Relaxed structures from a DFT study of these cases:
- a 2-atom Ir cluster on bare hexagonal La2O3(0001)
- a single Ir adatom on bare hexagonal La2O3(0001)
- a 3-atom Ir cluster on bare hexagonal La2O3(0001)

They can include metastable forms and reference structures, such as a clean host or a free molecule. Learned potentials proposed many of the starting structures, and made any amorphous part.

A slab (IrLa36O54, net moment 1 μB), relaxed in r2SCAN+rVV10 with the first 45 atoms held:
91
Lattice="11.7859 0 0 -5.893 10.2069 0 0 0 28.8" pbc="T T F"
O 1.963 1.133 2
O 5.892 1.133 2
O 9.821 1.133 2
O -0.001 4.536 2
O 3.928 4.536 2
O 7.856 4.536 2
O -1.965 7.938 2
O 1.963 7.938 2
O 5.892 7.938 2
La -0.001 2.267 2.603
La 3.928 2.267 2.603
La 7.856 2.267 2.603
La -1.965 5.67 2.603
La 1.963 5.67 2.603
La 5.892 5.67 2.603
La -3.93 9.072 2.603
La -0.001 9.072 2.603
La 3.928 9.072 2.603
O 3.928 -0.001 4.106
O 7.856 -0.001 4.106
O 11.785 -0.001 4.106
O 1.963 3.401 4.106
O 5.892 3.401 4.106
O 9.821 3.401 4.106
O -0.001 6.804 4.106
O 3.928 6.804 4.106
O 7.856 6.804 4.106
La 1.963 1.133 5.585
La 5.892 1.133 5.585
La 9.821 1.133 5.585
La -0.001 4.536 5.585
La 3.928 4.536 5.585
La 7.856 4.536 5.585
La -1.965 7.938 5.585
La 1.963 7.938 5.585
La 5.892 7.938 5.585
O -0.001 2.267 6.241
O 3.928 2.267 6.241
O 7.856 2.267 6.241
O -1.965 5.67 6.241
O 1.963 5.67 6.241
O 5.892 5.67 6.241
O -3.93 9.072 6.241
O -0.001 9.072 6.241
O 3.928 9.072 6.241
O 1.961 1.11 7.994
O 9.782 1.123 8.022
O 7.828 4.508 8.021
O 3.899 4.555 8.007
O -1.987 7.949 7.994
O 1.965 7.904 8.007
O 5.895 1.136 8.051
O 0.052 4.567 8.061
O 5.943 7.969 8.062
La -0.02 2.245 8.659
La 3.915 2.264 8.685
La 7.854 2.266 8.723
La -1.994 5.664 8.659
La 2.011 5.697 8.651
La 5.885 5.667 8.698
La -3.885 9.097 8.703
La -0.009 9.061 8.686
La 3.922 9.066 8.698
O -1.93 3.422 10.05
O 5.693 3.483 10.129
O 4.076 6.889 10.128
O 1.933 9.991 10.13
O 3.952 0.013 10.162
O 1.908 3.229 10.229
O -0.178 6.842 10.228
O -0.016 0.201 10.27
O -3.764 6.688 10.268
La 0.174 4.635 11.355
La 5.744 1.046 11.649
La 9.825 1.209 11.75
La 4.032 4.496 11.707
La 7.923 4.5 11.75
La 5.867 7.923 11.715
La 1.982 8.048 11.708
La 1.877 1.171 11.796
La -1.975 7.844 11.795
O 7.716 2.184 11.936
O 2.082 5.737 12.022
O -3.936 9.066 12.241
O 5.936 5.67 12.342
O 3.953 9.108 12.341
O 3.883 2.243 12.364
O -0.043 9.042 12.365
O -0.066 2.306 12.721
O -1.965 5.593 12.722
Ir -1.299 3.786 13.366

A slab (IrLa36O54, net moment 1 μB), relaxed in r2SCAN+rVV10 with the first 45 atoms held:
91
Lattice="11.7859 0 0 -5.893 10.2069 0 0 0 28.8" pbc="T T F"
O 1.963 1.133 2
O 5.892 1.133 2
O 9.821 1.133 2
O -0.001 4.536 2
O 3.928 4.536 2
O 7.856 4.536 2
O -1.965 7.938 2
O 1.963 7.938 2
O 5.892 7.938 2
La -0.001 2.267 2.603
La 3.928 2.267 2.603
La 7.856 2.267 2.603
La -1.965 5.67 2.603
La 1.963 5.67 2.603
La 5.892 5.67 2.603
La -3.93 9.072 2.603
La -0.001 9.072 2.603
La 3.928 9.072 2.603
O 3.928 -0.001 4.106
O 7.856 -0.001 4.106
O 11.785 -0.001 4.106
O 1.963 3.401 4.106
O 5.892 3.401 4.106
O 9.821 3.401 4.106
O -0.001 6.804 4.106
O 3.928 6.804 4.106
O 7.856 6.804 4.106
La 1.963 1.133 5.585
La 5.892 1.133 5.585
La 9.821 1.133 5.585
La -0.001 4.536 5.585
La 3.928 4.536 5.585
La 7.856 4.536 5.585
La -1.965 7.938 5.585
La 1.963 7.938 5.585
La 5.892 7.938 5.585
O -0.001 2.267 6.241
O 3.928 2.267 6.241
O 7.856 2.267 6.241
O -1.965 5.67 6.241
O 1.963 5.67 6.241
O 5.892 5.67 6.241
O -3.93 9.072 6.241
O -0.001 9.072 6.241
O 3.928 9.072 6.241
O 1.962 1.168 8.015
O 9.822 1.168 8.016
O -0.001 4.538 8.047
O 3.951 4.548 8.02
O 7.833 4.549 8.02
O -1.949 7.949 7.996
O 1.948 7.949 7.996
O 5.892 1.075 8.065
O 5.892 7.881 8.087
La -0.001 2.267 8.711
La 3.932 2.271 8.7
La 7.852 2.272 8.7
La 5.892 5.607 8.659
La -1.963 5.687 8.69
La 1.961 5.687 8.69
La -0.001 9.02 8.708
La -3.915 9.105 8.663
La 3.913 9.105 8.663
O 0 0.019 10.046
O 5.892 3.237 10.108
O 2.099 3.511 10.146
O 9.685 3.511 10.146
O 0 6.787 10.156
O -3.806 6.928 10.228
O 3.804 6.927 10.228
O -2.131 10.114 10.254
O 2.129 10.114 10.254
La 5.892 7.722 11.337
La 1.891 1.11 11.75
La 9.893 1.11 11.75
La 5.892 1.157 11.709
La 3.837 4.468 11.702
La 7.948 4.468 11.702
La -0.001 4.689 11.658
La -2.035 7.995 11.791
La 2.033 7.994 11.79
O -0.001 2.436 12.042
O 5.892 5.53 12.009
O -0.001 9.084 12.242
O 3.912 2.234 12.324
O 7.873 2.234 12.324
O -1.967 5.721 12.354
O 1.966 5.721 12.354
O -3.988 9.113 12.701
O 3.986 9.113 12.7
Ir 5.892 9.42 13.341

A slab (IrLa36O54, net moment 1 μB), relaxed in PBEsol with the first 45 atoms held:
91
Lattice="11.7859 0 0 -5.893 10.2069 0 0 0 28.8" pbc="T T F"
O 1.963 1.133 2
O 5.892 1.133 2
O 9.821 1.133 2
O -0.001 4.536 2
O 3.928 4.536 2
O 7.856 4.536 2
O -1.965 7.938 2
O 1.963 7.938 2
O 5.892 7.938 2
La -0.001 2.267 2.603
La 3.928 2.267 2.603
La 7.856 2.267 2.603
La -1.965 5.67 2.603
La 1.963 5.67 2.603
La 5.892 5.67 2.603
La -3.93 9.072 2.603
La -0.001 9.072 2.603
La 3.928 9.072 2.603
O 3.928 -0.001 4.106
O 7.856 -0.001 4.106
O 11.785 -0.001 4.106
O 1.963 3.401 4.106
O 5.892 3.401 4.106
O 9.821 3.401 4.106
O -0.001 6.804 4.106
O 3.928 6.804 4.106
O 7.856 6.804 4.106
La 1.963 1.133 5.585
La 5.892 1.133 5.585
La 9.821 1.133 5.585
La -0.001 4.536 5.585
La 3.928 4.536 5.585
La 7.856 4.536 5.585
La -1.965 7.938 5.585
La 1.963 7.938 5.585
La 5.892 7.938 5.585
O -0.001 2.267 6.241
O 3.928 2.267 6.241
O 7.856 2.267 6.241
O -1.965 5.67 6.241
O 1.963 5.67 6.241
O 5.892 5.67 6.241
O -3.93 9.072 6.241
O -0.001 9.072 6.241
O 3.928 9.072 6.241
O 5.892 1.063 8.041
O 1.963 1.176 7.987
O 9.821 1.175 7.987
O -0.001 4.532 8.018
O 3.957 4.553 7.992
O 7.827 4.553 7.992
O -1.948 7.952 7.97
O 1.946 7.952 7.97
O 5.892 7.872 8.059
La 5.892 5.605 8.623
La -3.921 9.112 8.629
La 3.919 9.112 8.629
La -0.001 2.257 8.675
La 3.935 2.277 8.664
La 7.848 2.277 8.664
La -1.958 5.688 8.655
La 1.956 5.688 8.655
La -0.001 9.009 8.671
O -0.001 0.023 9.961
O 5.892 3.197 10.041
O 2.134 3.541 10.09
O 9.65 3.541 10.09
O 0 6.76 10.075
O -3.796 6.96 10.193
O 3.794 6.96 10.193
O -2.183 10.105 10.219
O 2.181 10.105 10.219
La 5.892 7.702 11.261
La 5.892 1.177 11.634
La 3.817 4.466 11.629
La 7.966 4.465 11.629
La -0.001 4.713 11.584
La 1.89 1.109 11.673
La 9.894 1.109 11.673
La -2.055 8.012 11.714
La 2.052 8.011 11.713
O -0.001 2.446 11.905
O 5.892 5.511 11.884
O -0.001 9.093 12.107
O 3.911 2.237 12.244
O 7.872 2.237 12.244
O -1.964 5.732 12.271
O 1.962 5.732 12.272
O -4 9.127 12.641
O 3.998 9.127 12.641
Ir 5.892 9.441 13.226

A slab (IrLa36O54, net moment 1 μB), relaxed in rev-vdW-DF2 with the first 45 atoms held:
91
Lattice="11.7859 0 0 -5.893 10.2069 0 0 0 28.8" pbc="T T F"
O 1.963 1.133 2
O 5.892 1.133 2
O 9.821 1.133 2
O -0.001 4.536 2
O 3.928 4.536 2
O 7.856 4.536 2
O -1.965 7.938 2
O 1.963 7.938 2
O 5.892 7.938 2
La -0.001 2.267 2.603
La 3.928 2.267 2.603
La 7.856 2.267 2.603
La -1.965 5.67 2.603
La 1.963 5.67 2.603
La 5.892 5.67 2.603
La -3.93 9.072 2.603
La -0.001 9.072 2.603
La 3.928 9.072 2.603
O 3.928 -0.001 4.106
O 7.856 -0.001 4.106
O 11.785 -0.001 4.106
O 1.963 3.401 4.106
O 5.892 3.401 4.106
O 9.821 3.401 4.106
O -0.001 6.804 4.106
O 3.928 6.804 4.106
O 7.856 6.804 4.106
La 1.963 1.133 5.585
La 5.892 1.133 5.585
La 9.821 1.133 5.585
La -0.001 4.536 5.585
La 3.928 4.536 5.585
La 7.856 4.536 5.585
La -1.965 7.938 5.585
La 1.963 7.938 5.585
La 5.892 7.938 5.585
O -0.001 2.267 6.241
O 3.928 2.267 6.241
O 7.856 2.267 6.241
O -1.965 5.67 6.241
O 1.963 5.67 6.241
O 5.892 5.67 6.241
O -3.93 9.072 6.241
O -0.001 9.072 6.241
O 3.928 9.072 6.241
O 1.962 1.167 8.023
O 9.822 1.167 8.023
O 3.95 4.548 8.026
O 7.834 4.548 8.026
O -1.951 7.949 8.004
O 1.949 7.949 8.004
O 5.892 1.076 8.069
O -0.001 4.537 8.053
O 5.892 7.883 8.092
La -0.001 2.265 8.717
La 3.933 2.272 8.71
La 7.851 2.272 8.71
La 5.892 5.609 8.664
La -1.963 5.686 8.699
La 1.961 5.686 8.699
La -0.001 9.021 8.716
La -3.915 9.105 8.673
La 3.913 9.105 8.673
O -0.001 0.02 10.07
O 5.892 3.232 10.13
O 2.099 3.514 10.166
O 9.685 3.514 10.166
O 0 6.786 10.177
O -3.806 6.927 10.25
O 3.804 6.927 10.25
O -2.13 10.113 10.278
O 2.127 10.113 10.278
La 5.892 7.721 11.368
La 5.892 1.157 11.744
La 3.836 4.467 11.732
La 7.948 4.467 11.732
La -0.001 4.691 11.692
La 1.888 1.109 11.781
La 9.896 1.109 11.781
La -2.038 7.995 11.819
La 2.035 7.995 11.819
O -0.001 2.439 12.095
O 5.892 5.529 12.057
O -0.001 9.083 12.29
O 3.909 2.232 12.368
O 7.875 2.232 12.368
O -1.969 5.722 12.396
O 1.967 5.722 12.396
O -3.992 9.109 12.742
O 3.99 9.109 12.742
Ir 5.892 9.422 13.384

A slab (Ir2La36O54), relaxed in r2SCAN+rVV10 with the first 45 atoms held:
92
Lattice="11.7859 0 0 -5.893 10.2069 0 0 0 28.8" pbc="T T F"
O 1.963 1.133 2
O 5.892 1.133 2
O 9.821 1.133 2
O -0.001 4.536 2
O 3.928 4.536 2
O 7.856 4.536 2
O -1.965 7.938 2
O 1.963 7.938 2
O 5.892 7.938 2
La -0.001 2.267 2.603
La 3.928 2.267 2.603
La 7.856 2.267 2.603
La -1.965 5.67 2.603
La 1.963 5.67 2.603
La 5.892 5.67 2.603
La -3.93 9.072 2.603
La -0.001 9.072 2.603
La 3.928 9.072 2.603
O 3.928 -0.001 4.106
O 7.856 -0.001 4.106
O 11.785 -0.001 4.106
O 1.963 3.401 4.106
O 5.892 3.401 4.106
O 9.821 3.401 4.106
O -0.001 6.804 4.106
O 3.928 6.804 4.106
O 7.856 6.804 4.106
La 1.963 1.133 5.585
La 5.892 1.133 5.585
La 9.821 1.133 5.585
La -0.001 4.536 5.585
La 3.928 4.536 5.585
La 7.856 4.536 5.585
La -1.965 7.938 5.585
La 1.963 7.938 5.585
La 5.892 7.938 5.585
O -0.001 2.267 6.241
O 3.928 2.267 6.241
O 7.856 2.267 6.241
O -1.965 5.67 6.241
O 1.963 5.67 6.241
O 5.892 5.67 6.241
O -3.93 9.072 6.241
O -0.001 9.072 6.241
O 3.928 9.072 6.241
O 1.982 1.067 8.002
O 5.933 1.153 8.044
O 9.761 1.162 8.023
O 0.031 4.548 8.039
O 7.855 4.492 8.027
O -1.98 7.97 8.03
O 5.947 7.953 8.002
O 3.872 4.579 8.069
O 1.956 7.897 8.065
La 0.023 2.23 8.654
La 3.913 2.276 8.707
La 7.845 2.282 8.669
La -1.968 5.686 8.663
La 1.931 5.665 8.733
La 5.896 5.691 8.708
La -3.935 9.059 8.732
La -0.008 9.075 8.677
La 3.965 9.065 8.684
O 7.92 6.614 10.104
O -0.15 6.879 10.135
O 4.087 0.137 10.166
O 11.618 0.089 10.156
O 1.835 3.046 10.173
O -1.8 3.426 10.228
O 5.702 3.555 10.19
O 4.171 7.07 10.262
O 2.112 10.03 10.275
La 9.739 1.216 11.52
O 1.966 5.573 11.629
La -1.886 7.874 11.64
La 1.923 7.907 11.634
La 2.009 1.145 11.692
La 5.829 1.097 11.725
La -0.053 4.484 11.652
La 7.893 4.617 11.657
La 4.072 4.568 11.805
O -3.861 9.027 11.836
La 5.87 7.942 11.851
O 7.777 2.325 11.986
O -0.002 9.04 12.307
O 3.943 2.289 12.388
O -1.911 5.66 12.356
O 6.015 5.682 12.382
O 0.077 2.389 12.746
O 3.581 7.491 13.376
Ir 4.018 9.255 13.699
Ir -0.442 0.804 13.766

A slab (Ir2La36O54), relaxed in r2SCAN+rVV10 with the first 45 atoms held:
92
Lattice="11.7859 0 0 -5.893 10.2069 0 0 0 28.8" pbc="T T F"
O 1.963 1.133 2
O 5.892 1.133 2
O 9.821 1.133 2
O -0.001 4.536 2
O 3.928 4.536 2
O 7.856 4.536 2
O -1.965 7.938 2
O 1.963 7.938 2
O 5.892 7.938 2
La -0.001 2.267 2.603
La 3.928 2.267 2.603
La 7.856 2.267 2.603
La -1.965 5.67 2.603
La 1.963 5.67 2.603
La 5.892 5.67 2.603
La -3.93 9.072 2.603
La -0.001 9.072 2.603
La 3.928 9.072 2.603
O 3.928 -0.001 4.106
O 7.856 -0.001 4.106
O 11.785 -0.001 4.106
O 1.963 3.401 4.106
O 5.892 3.401 4.106
O 9.821 3.401 4.106
O -0.001 6.804 4.106
O 3.928 6.804 4.106
O 7.856 6.804 4.106
La 1.963 1.133 5.585
La 5.892 1.133 5.585
La 9.821 1.133 5.585
La -0.001 4.536 5.585
La 3.928 4.536 5.585
La 7.856 4.536 5.585
La -1.965 7.938 5.585
La 1.963 7.938 5.585
La 5.892 7.938 5.585
O -0.001 2.267 6.241
O 3.928 2.267 6.241
O 7.856 2.267 6.241
O -1.965 5.67 6.241
O 1.963 5.67 6.241
O 5.892 5.67 6.241
O -3.93 9.072 6.241
O -0.001 9.072 6.241
O 3.928 9.072 6.241
O 1.955 1.084 7.991
O 9.779 1.144 8.034
O 5.941 1.157 8.037
O 3.9 4.548 8.024
O 7.859 4.503 8.025
O -2.012 7.949 8.014
O 1.975 7.901 8.045
O 5.902 7.956 8.033
O 0.048 4.581 8.073
La 3.903 2.245 8.656
La 0.011 2.264 8.696
La 7.872 2.284 8.672
La -1.971 5.685 8.697
La 1.997 5.672 8.727
La 5.889 5.673 8.67
La -3.938 9.076 8.709
La -0.019 9.058 8.688
La 3.933 9.074 8.683
O 11.666 0.119 10.11
O 7.816 6.643 10.141
O 4.051 6.83 10.146
O 4.039 0.066 10.163
O 2.069 3.117 10.166
O 5.741 3.434 10.216
O -1.82 3.505 10.152
O -0.176 7.048 10.265
O 1.847 10.051 10.259
La 5.973 1.21 11.502
La 5.831 7.86 11.632
La 1.943 1.147 11.7
La 9.878 1.099 11.689
La -0.109 4.52 11.72
La 3.975 4.492 11.68
La 7.846 4.606 11.684
La 2.04 7.904 11.698
La -2.015 7.954 11.746
O 1.959 5.579 11.8
O -4.027 9.047 11.922
O 7.93 2.32 12.017
O -0.013 2.272 12.344
O -2.013 5.688 12.341
O 3.974 9.06 12.254
O 5.864 5.649 12.356
O 3.837 2.367 12.704
Ir -0.107 9.211 13.643
Ir 4.461 0.844 13.798
O 1.086 7.889 13.927

A slab (Ir2La36O54), relaxed in PBEsol with the first 45 atoms held:
92
Lattice="11.7859 0 0 -5.893 10.2069 0 0 0 28.8" pbc="T T F"
O 1.963 1.133 2
O 5.892 1.133 2
O 9.821 1.133 2
O -0.001 4.536 2
O 3.928 4.536 2
O 7.856 4.536 2
O -1.965 7.938 2
O 1.963 7.938 2
O 5.892 7.938 2
La -0.001 2.267 2.603
La 3.928 2.267 2.603
La 7.856 2.267 2.603
La -1.965 5.67 2.603
La 1.963 5.67 2.603
La 5.892 5.67 2.603
La -3.93 9.072 2.603
La -0.001 9.072 2.603
La 3.928 9.072 2.603
O 3.928 -0.001 4.106
O 7.856 -0.001 4.106
O 11.785 -0.001 4.106
O 1.963 3.401 4.106
O 5.892 3.401 4.106
O 9.821 3.401 4.106
O -0.001 6.804 4.106
O 3.928 6.804 4.106
O 7.856 6.804 4.106
La 1.963 1.133 5.585
La 5.892 1.133 5.585
La 9.821 1.133 5.585
La -0.001 4.536 5.585
La 3.928 4.536 5.585
La 7.856 4.536 5.585
La -1.965 7.938 5.585
La 1.963 7.938 5.585
La 5.892 7.938 5.585
O -0.001 2.267 6.241
O 3.928 2.267 6.241
O 7.856 2.267 6.241
O -1.965 5.67 6.241
O 1.963 5.67 6.241
O 5.892 5.67 6.241
O -3.93 9.072 6.241
O -0.001 9.072 6.241
O 3.928 9.072 6.241
O 1.987 1.062 7.978
O 5.944 1.155 8.017
O 9.753 1.169 7.993
O 0.034 4.546 8.011
O 7.851 4.482 7.995
O 3.867 4.588 8.042
O 1.952 7.896 8.042
O -1.984 7.974 8.011
O 5.955 7.952 7.985
La 0.023 2.224 8.625
La 7.85 2.282 8.631
La -1.967 5.68 8.631
La -0.012 9.074 8.642
La 3.917 2.276 8.669
La 1.921 5.667 8.689
La 5.904 5.689 8.672
La -3.935 9.062 8.699
La 3.968 9.071 8.659
O 11.575 0.132 10.088
O 4.138 0.169 10.107
O 1.831 2.999 10.136
O 5.656 3.591 10.138
O 7.935 6.54 10.054
O -0.185 6.877 10.084
O -1.758 3.438 10.195
O 2.149 9.989 10.249
O 4.203 7.135 10.256
La 9.743 1.215 11.449
O 1.979 5.568 11.475
La 5.82 1.083 11.649
La 2.018 1.152 11.613
La -0.056 4.481 11.59
La 7.891 4.635 11.601
La -1.87 7.855 11.558
La 1.933 7.91 11.568
O -3.862 9.024 11.61
La 4.086 4.545 11.719
O 7.764 2.333 11.825
La 5.868 7.95 11.792
O -0.007 9.032 12.219
O 3.953 2.281 12.316
O -1.906 5.661 12.295
O 6.002 5.691 12.32
O 0.09 2.389 12.691
O 3.469 7.524 13.398
Ir 4.026 9.251 13.622
Ir -0.406 0.778 13.657

A slab (Ir2La36O54), relaxed in rev-vdW-DF2 with the first 45 atoms held:
92
Lattice="11.7859 0 0 -5.893 10.2069 0 0 0 28.8" pbc="T T F"
O 1.963 1.133 2
O 5.892 1.133 2
O 9.821 1.133 2
O -0.001 4.536 2
O 3.928 4.536 2
O 7.856 4.536 2
O -1.965 7.938 2
O 1.963 7.938 2
O 5.892 7.938 2
La -0.001 2.267 2.603
La 3.928 2.267 2.603
La 7.856 2.267 2.603
La -1.965 5.67 2.603
La 1.963 5.67 2.603
La 5.892 5.67 2.603
La -3.93 9.072 2.603
La -0.001 9.072 2.603
La 3.928 9.072 2.603
O 3.928 -0.001 4.106
O 7.856 -0.001 4.106
O 11.785 -0.001 4.106
O 1.963 3.401 4.106
O 5.892 3.401 4.106
O 9.821 3.401 4.106
O -0.001 6.804 4.106
O 3.928 6.804 4.106
O 7.856 6.804 4.106
La 1.963 1.133 5.585
La 5.892 1.133 5.585
La 9.821 1.133 5.585
La -0.001 4.536 5.585
La 3.928 4.536 5.585
La 7.856 4.536 5.585
La -1.965 7.938 5.585
La 1.963 7.938 5.585
La 5.892 7.938 5.585
O -0.001 2.267 6.241
O 3.928 2.267 6.241
O 7.856 2.267 6.241
O -1.965 5.67 6.241
O 1.963 5.67 6.241
O 5.892 5.67 6.241
O -3.93 9.072 6.241
O -0.001 9.072 6.241
O 3.928 9.072 6.241
O 1.982 1.066 8.005
O 5.933 1.153 8.046
O 9.763 1.162 8.027
O 0.028 4.547 8.048
O 7.85 4.494 8.028
O -1.982 7.969 8.029
O 5.946 7.955 8.013
O 3.874 4.581 8.082
O 1.958 7.899 8.076
La 0.025 2.228 8.667
La 3.913 2.271 8.718
La 7.847 2.281 8.673
La -1.972 5.685 8.672
La 1.928 5.665 8.742
La 5.9 5.693 8.72
La -3.929 9.059 8.736
La -0.012 9.075 8.686
La 3.965 9.07 8.7
O 7.922 6.606 10.12
O 4.095 0.124 10.171
O 11.621 0.111 10.187
O 1.837 3.037 10.184
O 5.708 3.547 10.212
O -0.165 6.879 10.15
O -1.815 3.428 10.252
O 4.177 7.099 10.293
O 2.111 10.042 10.302
La 9.741 1.222 11.565
O 1.969 5.572 11.635
La 1.991 1.143 11.72
La -0.059 4.49 11.673
La 7.892 4.613 11.695
La -1.883 7.874 11.67
La 1.93 7.912 11.662
La 5.833 1.094 11.753
La 4.071 4.55 11.828
La 5.87 7.941 11.883
O -3.861 9.025 11.876
O 7.776 2.326 12.062
O 0.001 9.04 12.345
O 3.941 2.282 12.42
O -1.913 5.662 12.399
O 6.005 5.679 12.419
O 0.075 2.403 12.777
O 3.537 7.489 13.445
Ir 4.021 9.25 13.747
Ir -0.436 0.814 13.821

A slab (Ir3La36O54, net moment 1 μB), relaxed in r2SCAN+rVV10 with the first 45 atoms held:
93
Lattice="11.7859 0 0 -5.893 10.2069 0 0 0 28.8" pbc="T T F"
O 1.963 1.133 2
O 5.892 1.133 2
O 9.821 1.133 2
O -0.001 4.536 2
O 3.928 4.536 2
O 7.856 4.536 2
O -1.965 7.938 2
O 1.963 7.938 2
O 5.892 7.938 2
La -0.001 2.267 2.603
La 3.928 2.267 2.603
La 7.856 2.267 2.603
La -1.965 5.67 2.603
La 1.963 5.67 2.603
La 5.892 5.67 2.603
La -3.93 9.072 2.603
La -0.001 9.072 2.603
La 3.928 9.072 2.603
O 3.928 -0.001 4.106
O 7.856 -0.001 4.106
O 11.785 -0.001 4.106
O 1.963 3.401 4.106
O 5.892 3.401 4.106
O 9.821 3.401 4.106
O -0.001 6.804 4.106
O 3.928 6.804 4.106
O 7.856 6.804 4.106
La 1.963 1.133 5.585
La 5.892 1.133 5.585
La 9.821 1.133 5.585
La -0.001 4.536 5.585
La 3.928 4.536 5.585
La 7.856 4.536 5.585
La -1.965 7.938 5.585
La 1.963 7.938 5.585
La 5.892 7.938 5.585
O -0.001 2.267 6.241
O 3.928 2.267 6.241
O 7.856 2.267 6.241
O -1.965 5.67 6.241
O 1.963 5.67 6.241
O 5.892 5.67 6.241
O -3.93 9.072 6.241
O -0.001 9.072 6.241
O 3.928 9.072 6.241
O 1.986 1.176 8.003
O 5.869 1.175 8.005
O -0.002 4.534 8.006
O 3.927 4.51 8
O 7.858 4.534 8.007
O 1.981 7.961 8.021
O 5.873 7.961 8.022
O -1.967 7.882 8.111
O 9.818 1.079 8.159
La -1.963 5.564 8.62
La -3.961 9.127 8.642
La 0.031 9.124 8.642
La 0.018 2.278 8.73
La 3.928 2.29 8.714
La 7.839 2.279 8.73
La 1.998 5.679 8.688
La 5.859 5.679 8.688
La 3.929 9.002 8.78
O 3.929 6.69 10.042
O -1.962 3.409 10.102
O 1.909 3.515 10.144
O 5.947 3.515 10.143
O -1.969 10.116 10.197
O -5.544 10.165 10.231
O 1.607 10.154 10.236
O 0.08 6.838 10.289
O 7.773 6.839 10.291
La -1.966 7.846 11.165
La 0.142 4.58 11.721
La 3.928 4.61 11.659
La 7.714 4.579 11.719
La 1.965 1.14 11.813
La 5.894 1.14 11.81
La 9.826 1.257 11.779
La 1.903 8.005 11.831
La 5.953 8.002 11.829
O 3.93 9.121 11.839
O 3.929 2.356 12.147
O -0.002 2.35 12.231
O 7.864 2.348 12.225
O 2.035 5.726 12.352
O 5.823 5.725 12.351
O -1.966 5.297 12.545
O -4.875 9.694 13.257
O 0.941 9.693 13.257
Ir -3.234 8.771 13.596
Ir -0.7 8.774 13.596
Ir -1.964 6.739 13.827

A slab (Ir3La36O54, net moment 1 μB), relaxed in r2SCAN+rVV10 with the first 45 atoms held:
93
Lattice="11.7859 0 0 -5.893 10.2069 0 0 0 28.8" pbc="T T F"
O 1.963 1.133 2
O 5.892 1.133 2
O 9.821 1.133 2
O -0.001 4.536 2
O 3.928 4.536 2
O 7.856 4.536 2
O -1.965 7.938 2
O 1.963 7.938 2
O 5.892 7.938 2
La -0.001 2.267 2.603
La 3.928 2.267 2.603
La 7.856 2.267 2.603
La -1.965 5.67 2.603
La 1.963 5.67 2.603
La 5.892 5.67 2.603
La -3.93 9.072 2.603
La -0.001 9.072 2.603
La 3.928 9.072 2.603
O 3.928 -0.001 4.106
O 7.856 -0.001 4.106
O 11.785 -0.001 4.106
O 1.963 3.401 4.106
O 5.892 3.401 4.106
O 9.821 3.401 4.106
O -0.001 6.804 4.106
O 3.928 6.804 4.106
O 7.856 6.804 4.106
La 1.963 1.133 5.585
La 5.892 1.133 5.585
La 9.821 1.133 5.585
La -0.001 4.536 5.585
La 3.928 4.536 5.585
La 7.856 4.536 5.585
La -1.965 7.938 5.585
La 1.963 7.938 5.585
La 5.892 7.938 5.585
O -0.001 2.267 6.241
O 3.928 2.267 6.241
O 7.856 2.267 6.241
O -1.965 5.67 6.241
O 1.963 5.67 6.241
O 5.892 5.67 6.241
O -3.93 9.072 6.241
O -0.001 9.072 6.241
O 3.928 9.072 6.241
O 1.962 7.937 7.946
O 5.924 1.145 8.024
O 9.789 1.149 8.025
O -0.029 4.557 8.023
O 3.953 4.557 8.021
O -1.961 7.903 8.024
O 5.89 7.902 8.027
O 1.963 1.132 8.12
La -0.041 2.293 8.642
La 3.972 2.293 8.637
La -3.927 9.023 8.643
La 1.965 5.714 8.711
La 0.038 9.049 8.711
La 3.888 9.049 8.708
La 7.856 2.077 8.9
La -1.795 5.766 8.901
La 5.723 5.761 8.902
O 7.86 4.542 9.147
O 0.11 6.868 10
O 3.816 6.875 9.995
O 1.968 10.076 9.998
O 1.957 3.402 10.32
O -1.96 10.193 10.329
O 5.886 10.2 10.34
O -1.349 3.053 10.435
O 5.29 3.056 10.415
O -3.923 7.525 10.445
La 1.975 1.141 11.123
La 7.857 4.536 11.626
O 7.863 2.236 11.717
O 5.865 5.692 11.719
La 1.959 7.93 11.678
O -1.934 5.693 11.75
La 5.782 1.138 11.879
La 9.926 1.127 11.876
La 0.054 4.432 11.89
La 3.88 4.423 11.89
La -2.025 8.043 11.896
La 5.938 8.035 11.872
O 1.963 5.717 12.313
O 0.047 9.041 12.316
O 3.874 9.041 12.315
O -0.897 2.768 13.374
O 4.856 2.796 13.352
O -3.949 8.057 13.373
Ir 0.731 1.807 13.701
Ir 3.205 1.818 13.651
Ir -3.973 9.929 13.76
